Relaxed structures: Fd-3m Ge(111) on P21/c GeS2(001)

8 cells of Ge(111) on 1 of GeS2(001), with [1-21] along [100]; the film is strained by +0.7% and −3.1% in the plane and +0.7% along its normal. The learned potential PET-MAD placed the film on the substrate, for up to three pairs of terminations. DFT then relaxed up to 6 Å on each side of the interface, with the rest of the substrate held and the rest of the film rigid, and the same atoms of each slab alone.

The interface (Ge144H8S64), relaxed in r2SCAN+rVV10:
216
Lattice="6.7167 0 0 0 16.1174 0 0 0 60.48" pbc="T T F"
S 4.19 5.237 7.673
S 0.811 5.28 7.68
S 2.165 1.76 7.827
S 5.541 8.606 7.955
S 1.497 14.319 8.031
S 4.841 12.149 8.107
S 4.791 15.656 8.946
S 1.433 10.85 9.017
Ge 2.595 16.022 8.98
Ge 5.853 4.895 9.096
Ge 2.499 5.55 9.079
Ge 5.955 10.474 9.086
Ge 1.343 2.411 9.803
Ge 1.462 12.935 9.764
Ge 4.803 13.602 9.782
S 5.87 2.808 9.859
Ge 4.719 7.967 9.935
S 2.524 7.586 9.977
S 2.47 4.095 10.743
S 5.807 6.244 10.859
S 1.758 0.553 10.952
S 5.147 9.828 11.072
S 3.112 13.293 11.189
S 6.496 13.305 11.172
S 0.726 2.716 13.485
S 4.127 2.712 13.466
S 2.064 6.241 13.559
S 5.468 15.525 13.742
S 1.42 9.818 13.758
S 4.747 11.985 13.917
S 4.699 8.467 14.648
Ge 2.501 8.097 14.701
S 1.357 13.26 14.801
Ge 2.426 2.441 14.871
Ge 5.768 3.103 14.902
Ge 5.881 13.653 14.879
Ge 1.264 5.595 15.546
Ge 1.376 11.161 15.522
S 5.787 5.201 15.624
Ge 4.718 10.5 15.554
Ge 4.643 0.039 15.724
S 2.446 0.409 15.777
S 2.397 3.926 16.508
S 5.724 1.759 16.667
S 1.676 7.466 16.683
S 6.418 10.775 16.94
S 5.081 14.3 16.865
S 3.017 10.771 16.959
S 0.641 5.343 19.215
S 4.042 5.347 19.195
S 1.978 1.818 19.289
S 5.383 8.651 19.472
S 1.335 14.358 19.488
S 4.662 12.191 19.647
S 4.613 15.709 20.378
Ge 2.416 16.079 20.43
S 1.271 10.916 20.531
Ge 5.683 4.956 20.632
Ge 2.341 5.618 20.6
Ge 5.795 10.523 20.609
Ge 1.178 2.464 21.275
Ge 1.291 13.015 21.252
Ge 4.633 13.676 21.284
S 5.702 2.857 21.354
S 2.36 7.65 21.507
Ge 4.558 8.02 21.454
S 2.312 4.132 22.238
S 1.59 0.592 22.413
S 5.638 6.3 22.397
S 4.995 9.876 22.595
S 2.931 13.405 22.689
S 6.332 13.402 22.669
S 3.988 2.791 24.913
S 0.552 2.766 24.971
S 1.88 6.069 25.143
S 1.295 9.697 25.18
S 5.442 15.462 25.291
S 4.598 11.97 25.417
S 4.572 8.377 25.992
Ge 2.376 7.985 26.143
Ge 2.285 2.453 26.338
S 1.264 13.154 26.288
Ge 5.595 3.143 26.379
Ge 5.807 13.577 26.425
S 2.249 0.278 26.887
Ge 4.577 10.377 26.959
Ge 1.229 11.031 26.97
Ge 4.425 0.016 27.164
Ge 1.112 5.52 27.192
S 5.618 5.179 27.274
S 5.43 1.766 28.148
S 2.127 3.799 28.211
S 1.642 7.433 28.201
S 2.899 10.638 28.401
S 6.222 10.671 28.414
S 4.823 14.324 28.445
Ge 4.963 7.021 30.183
Ge 1.544 0.953 30.291
Ge 1.547 13.082 30.28
Ge 1.567 4.992 30.71
Ge 4.964 11.026 31.03
Ge 5.011 15.028 30.979
Ge 4.964 2.984 31.092
Ge 1.576 9.027 31.187
Ge 3.883 5.135 31.409
Ge 3.697 0.943 31.467
Ge 0.617 2.891 31.507
Ge 0.331 6.965 31.5
Ge 3.956 8.864 31.502
Ge 3.685 13.041 31.503
Ge 0.66 15.068 31.471
Ge 0.59 11.206 31.595
Ge 3.883 4.94 33.911
Ge 0.504 15.039 33.934
Ge 3.872 0.908 33.955
Ge 0.509 2.943 33.976
Ge 0.506 6.973 33.97
Ge 3.869 8.971 33.982
Ge 0.513 11.011 34.04
Ge 3.857 13.002 33.972
Ge 6.136 0.922 34.807
Ge 2.789 2.937 34.795
Ge 6.134 4.954 34.809
Ge 2.777 6.945 34.801
Ge 6.141 8.983 34.825
Ge 2.79 10.986 34.829
Ge 6.127 13.041 34.814
Ge 2.763 15.023 34.813
Ge 6.141 0.925 37.26
Ge 2.783 2.939 37.26
Ge 6.141 4.954 37.26
Ge 2.783 6.969 37.26
Ge 6.141 8.983 37.26
Ge 2.783 10.998 37.26
Ge 6.141 13.013 37.26
Ge 2.783 15.027 37.26
Ge 1.688 0.925 38.099
Ge 5.046 2.94 38.099
Ge 1.688 4.954 38.099
Ge 5.046 6.969 38.099
Ge 1.688 8.984 38.099
Ge 5.046 10.998 38.099
Ge 1.688 13.013 38.099
Ge 5.046 15.028 38.099
Ge 1.663 0.925 40.551
Ge 5.022 2.939 40.551
Ge 1.663 4.954 40.551
Ge 5.022 6.969 40.551
Ge 1.663 8.983 40.551
Ge 5.022 10.998 40.551
Ge 1.663 13.013 40.551
Ge 5.022 15.027 40.551
Ge 3.927 0.925 41.389
Ge 0.569 2.94 41.389
Ge 3.927 4.954 41.389
Ge 0.569 6.969 41.389
Ge 3.927 8.984 41.389
Ge 0.569 10.998 41.389
Ge 3.927 13.013 41.389
Ge 0.569 15.028 41.389
Ge 3.902 0.925 43.841
Ge 0.544 2.939 43.841
Ge 3.902 4.954 43.841
Ge 0.544 6.969 43.841
Ge 3.902 8.983 43.841
Ge 0.544 10.998 43.841
Ge 3.902 13.013 43.841
Ge 0.544 15.027 43.841
Ge 6.166 0.925 44.68
Ge 2.808 2.94 44.68
Ge 6.166 4.954 44.68
Ge 2.808 6.969 44.68
Ge 6.166 8.984 44.68
Ge 2.808 10.998 44.68
Ge 6.166 13.013 44.68
Ge 2.808 15.028 44.68
Ge 6.183 0.927 47.127
Ge 2.825 2.941 47.127
Ge 6.183 4.956 47.127
Ge 2.825 6.971 47.127
Ge 6.183 8.985 47.127
Ge 2.825 11 47.127
Ge 6.183 13.015 47.127
Ge 2.825 15.029 47.127
Ge 1.735 0.927 47.969
Ge 5.093 2.942 47.969
Ge 1.735 4.957 47.969
Ge 5.093 6.971 47.969
Ge 1.735 8.986 47.969
Ge 5.093 11.001 47.969
Ge 1.735 13.015 47.969
Ge 5.093 15.03 47.969
Ge 1.735 0.93 50.413
Ge 5.093 2.945 50.413
Ge 1.735 4.96 50.413
Ge 5.093 6.974 50.413
Ge 1.735 8.989 50.413
Ge 5.093 11.004 50.413
Ge 1.735 13.018 50.413
Ge 5.093 15.033 50.413
Ge 4.004 0.931 51.211
Ge 0.646 2.946 51.211
Ge 4.004 4.96 51.211
Ge 0.646 6.975 51.211
Ge 4.004 8.99 51.211
Ge 0.646 11.004 51.211
Ge 4.004 13.019 51.211
Ge 0.646 15.034 51.211
H 4.021 0.931 52.752
H 0.663 2.946 52.752
H 4.021 4.96 52.752
H 0.663 6.975 52.752
H 4.021 8.99 52.752
H 0.663 11.004 52.752
H 4.021 13.019 52.752
H 0.663 15.034 52.752

The strained slab of Fd-3m Ge(111) alone (Ge112H8), relaxed in r2SCAN+rVV10:
120
Lattice="6.7167 0 0 0 16.1174 0 0 0 35.84" pbc="T T F"
Ge 2.328 0.92 6.627
Ge 2.328 4.949 6.627
Ge 2.328 8.979 6.627
Ge 2.328 13.008 6.627
Ge 1.329 2.935 7.621
Ge 1.329 6.964 7.621
Ge 1.329 10.993 7.621
Ge 1.329 15.023 7.621
Ge 5.699 2.936 7.902
Ge 5.699 6.965 7.902
Ge 5.699 10.995 7.902
Ge 5.699 15.024 7.902
Ge 4.327 0.921 8.099
Ge 4.327 4.951 8.099
Ge 4.327 8.98 8.099
Ge 4.327 13.01 8.099
Ge 0.392 2.937 10.277
Ge 0.392 6.967 10.277
Ge 0.392 10.996 10.277
Ge 0.392 15.025 10.277
Ge 3.841 0.922 10.477
Ge 3.841 4.952 10.477
Ge 3.841 8.981 10.477
Ge 3.841 13.01 10.477
Ge 2.695 2.937 11.209
Ge 2.695 6.966 11.209
Ge 2.695 10.996 11.209
Ge 2.695 15.025 11.209
Ge 6.114 0.923 11.269
Ge 6.114 4.952 11.269
Ge 6.114 8.981 11.269
Ge 6.114 13.011 11.269
Ge 6.161 0.924 13.687
Ge 2.803 2.939 13.687
Ge 6.161 4.953 13.687
Ge 2.803 6.968 13.687
Ge 6.161 8.983 13.687
Ge 2.803 10.998 13.687
Ge 6.161 13.012 13.687
Ge 2.803 15.027 13.687
Ge 1.708 0.924 14.526
Ge 5.067 2.939 14.526
Ge 1.708 4.954 14.526
Ge 5.067 6.968 14.526
Ge 1.708 8.983 14.526
Ge 5.067 10.998 14.526
Ge 1.708 13.012 14.526
Ge 5.067 15.027 14.526
Ge 1.683 0.924 16.977
Ge 5.042 2.939 16.977
Ge 1.683 4.953 16.977
Ge 5.042 6.968 16.977
Ge 1.683 8.983 16.977
Ge 5.042 10.998 16.977
Ge 1.683 13.012 16.977
Ge 5.042 15.027 16.977
Ge 3.947 0.924 17.816
Ge 0.589 2.939 17.816
Ge 3.947 4.954 17.816
Ge 0.589 6.968 17.816
Ge 3.947 8.983 17.816
Ge 0.589 10.998 17.816
Ge 3.947 13.012 17.816
Ge 0.589 15.027 17.816
Ge 3.922 0.924 20.268
Ge 0.564 2.939 20.268
Ge 3.922 4.953 20.268
Ge 0.564 6.968 20.268
Ge 3.922 8.983 20.268
Ge 0.564 10.998 20.268
Ge 3.922 13.012 20.268
Ge 0.564 15.027 20.268
Ge 6.186 0.924 21.107
Ge 2.828 2.939 21.107
Ge 6.186 4.954 21.107
Ge 2.828 6.968 21.107
Ge 6.186 8.983 21.107
Ge 2.828 10.998 21.107
Ge 6.186 13.012 21.107
Ge 2.828 15.027 21.107
Ge 6.203 0.926 23.555
Ge 2.845 2.941 23.555
Ge 6.203 4.955 23.555
Ge 2.845 6.97 23.555
Ge 6.203 8.985 23.555
Ge 2.845 10.999 23.555
Ge 6.203 13.014 23.555
Ge 2.845 15.029 23.555
Ge 1.755 0.927 24.396
Ge 5.114 2.941 24.396
Ge 1.755 4.956 24.396
Ge 5.114 6.971 24.396
Ge 1.755 8.985 24.396
Ge 5.114 11 24.396
Ge 1.755 13.015 24.396
Ge 5.114 15.029 24.396
Ge 1.755 0.93 26.84
Ge 5.114 2.944 26.84
Ge 1.755 4.959 26.84
Ge 5.114 6.974 26.84
Ge 1.755 8.988 26.84
Ge 5.114 11.003 26.84
Ge 1.755 13.018 26.84
Ge 5.114 15.032 26.84
Ge 4.024 0.93 27.638
Ge 0.666 2.945 27.638
Ge 4.024 4.96 27.638
Ge 0.666 6.974 27.638
Ge 4.024 8.989 27.638
Ge 0.666 11.004 27.638
Ge 4.024 13.018 27.638
Ge 0.666 15.033 27.638
H 4.041 0.93 29.179
H 0.683 2.945 29.179
H 4.041 4.96 29.179
H 0.683 6.974 29.179
H 4.041 8.989 29.179
H 0.683 11.004 29.179
H 4.041 13.018 29.179
H 0.683 15.033 29.179
